Relaxed crystal structures

MgIn2Se4 (I-4), relaxed in r2SCAN+rVV10:
{"group": "I-4", "cell": {"a": 5.835, "c": 11.572}, "sites": [["Mg", "2a", 0, 0, 0], ["In", "2b", 0, 0, 0.5], ["In", "2c", 0, 0.5, 0.25], ["Se", "8g", 0.2686, 0.2286, 0.1342]]}

MgSnSe3 (P42/mnm), relaxed in r2SCAN+rVV10:
{"group": "P4_2/mnm", "cell": {"a": 5.741, "c": 17.998}, "sites": [["Mg", "4d", 0, 0.5, 0.25], ["Sn", "4e", 0, 0, 0.0912], ["Se", "4g", 0.2402, -0.2402, 0], ["Se", "8j", 0.2704, 0.2704, 0.1635]]}

MgIn2Se4 (Cmcm), relaxed in r2SCAN+rVV10:
{"group": "Cmcm", "cell": {"a": 10.521, "b": 9.244, "c": 8.256}, "sites": [["Mg", "4c", 0, 0.3422, 0.25], ["In", "8e", 0.1662, 0, 0], ["Se", "8f", 0, 0.2094, -0.0207], ["Se", "8g", 0.3125, 0.03, 0.25]]}

Mg3PoSe2 (Cmc21), relaxed in r2SCAN+rVV10:
{"group": "Cmc2_1", "cell": {"a": 13.127, "b": 7.542, "c": 7.05}, "sites": [["Mg", "4a", 0, 0.3057, -0.019], ["Mg", "8b", 0.1799, 0.8461, 0.0228], ["Po", "4a", 0, 0.3249, 0.3872], ["Se", "8b", 0.1714, 0.8371, 0.3882]]}

Mg3PoSe2 (Cmc21), relaxed in r2SCAN+rVV10:
{"group": "Cmc2_1", "cell": {"a": 4.39, "b": 22.786, "c": 7}, "sites": [["Mg", "4a", 0, 0.0501, 0], ["Mg", "4a", 0, 0.6064, 0.4662], ["Mg", "4a", 0, 0.7389, 0.7577], ["Po", "4a", 0, 0.6173, 0.8767], ["Se", "4a", 0, 0.0545, 0.3668], ["Se", "4a", 0, 0.7181, 0.3931]]}

Mg5Al2Po3Se5 (Cm), relaxed in r2SCAN+rVV10:
{"group": "Cm", "cell": {"a": 14.796, "b": 8.778, "c": 6.897, "beta": 90.22}, "sites": [["Al", "2a", 0.478, 0, 0.02], ["Al", "2a", 0.1448, 0, 0.5493], ["Mg", "2a", 0.6448, 0, 0.4867], ["Mg", "4b", 0.2485, 0.215, 0.9744], ["Mg", "4b", 0.427, 0.2549, 0.5463], ["Po", "2a", 0.6548, 0, 0.9019], ["Po", "4b", 0.2431, 0.2353, 0.3967], ["Se", "2a", 0.4808, 0, 0.3776], ["Se", "2a", -0.0018, 0, 0.408], ["Se", "2a", 0.1418, 0, 0.8914], ["Se", "4b", 0.4183, 0.2368, 0.917]]}

Mg3PoSe2 (Cc), relaxed in r2SCAN+rVV10:
{"group": "Cc", "cell": {"a": 13.057, "b": 7.571, "c": 8.26, "beta": 121.31}, "sites": [["Mg", "4a", -0.023, 0.1001, -0.031], ["Mg", "4a", 0.3407, 0.0929, -0.0199], ["Mg", "4a", 0.6646, 0.0564, 0.0047], ["Po", "4a", 0.1229, 0.0912, 0.3685], ["Se", "4a", 0.4535, 0.0806, 0.3501], ["Se", "4a", 0.7865, 0.0811, 0.3708]]}

Mg3PoSe2 (P63/mmc), relaxed in r2SCAN+rVV10:
{"group": "P6_3/mmc", "cell": {"a": 4.018, "c": 19.65}, "sites": [["Mg", "2a", 0, 0, 0], ["Mg", "4f", "1/3", "2/3", 0.6565], ["Po", "2b", 0, 0, 0.25], ["Se", "4f", "1/3", "2/3", 0.0785]]}
